Relaxed point defects in Si6S2O11 (C2)

Each is one defect in a periodic cell, named by the atoms that it adds and removes. Nearby atoms may have rearranged, and its site needn't be the most stable one. Unless it was free, the lattice is the bulk crystal's, which may come from another functional.

S in place of one Si atom (O44S9Si23, charge -1, atomic moments summing to 0.7 μB), loosely relaxed in r2SCAN:
76
Lattice="0 -10.0078 0 8.9673 -5.0039 -0.049 -2.2897 0 13.7018" pbc="T T T"
O 0.02 -2.465 0.1
O 6.876 -10.813 0.219
O 6.942 -5.819 0.186
O 2.499 -8.2 0.322
O -0.008 -7.42 0.263
O 2.545 -3.206 0.307
Si 7.427 -7.338 0.445
Si 7.38 -12.316 0.479
Si 3.036 -9.708 0.499
Si 3.036 -4.733 0.486
O 7.127 -12.652 2.038
O 7.206 -7.729 1.972
O 3.134 -5.088 2.044
O 3.231 -10.006 2.071
S 0.257 -9.549 3.113
Si 7.43 -12.355 3.592
Si 7.295 -7.309 3.559
Si 3.068 -4.806 3.632
Si 3.053 -9.768 3.658
O 7.664 -5.782 3.808
O 8.075 -10.912 3.852
O 3.57 -3.287 3.893
O 1.435 -10.143 3.988
O -0.381 -8.465 4.082
O 3.344 -8.275 4.113
O 1.534 -4.942 4.114
O 5.858 -7.705 4.183
O -0.546 -3.325 4.204
O 6.056 -12.496 4.396
O 3.973 -10.818 4.44
O 4.037 -5.813 4.38
Si 0.016 -4.759 4.613
Si 4.496 -12.312 4.776
Si 4.452 -7.307 4.9
S 0.021 -5.03 6.736
S 4.389 -12.706 6.843
S 6.903 -10.33 6.876
S 4.467 -7.403 6.934
S 7.25 -5.037 6.892
S 2.291 -3.008 6.895
S 1.731 -8.27 6.989
S 0.376 -9.931 7.273
Si 6.736 -9.837 8.93
Si 6.736 -4.785 8.912
Si 2.156 -2.453 8.949
Si 2.12 -7.504 8.957
O 2.731 -10.986 9.211
O 2.681 -5.989 9.169
O 5.168 -5.009 9.241
O 5.202 -10.124 9.294
O 7.11 -8.317 9.321
O 7.114 -13.282 9.367
O 0.63 -2.542 9.441
O 3.158 -8.459 9.774
O 0.706 -7.554 9.755
O 3.074 -3.476 9.802
Si 3.732 -9.949 9.915
O -1.237 -5.768 9.861
Si 3.699 -4.968 9.885
O -1.374 -0.792 9.915
Si -0.83 -2.295 10.078
Si -0.818 -7.304 10.159
O 3.83 -10.297 11.491
O 3.828 -5.287 11.472
O -0.954 -7.574 11.744
O -0.733 -2.578 11.669
Si 3.701 -9.815 13.013
Si 3.718 -4.844 13.011
O 4.266 -8.319 13.197
Si -0.783 -2.237 13.238
O 4.259 -13.342 13.255
Si -0.847 -7.22 13.296
O 2.155 -9.889 13.455
O -0.347 -5.7 13.492
O 2.178 -4.933 13.481
O -0.332 -10.722 13.551
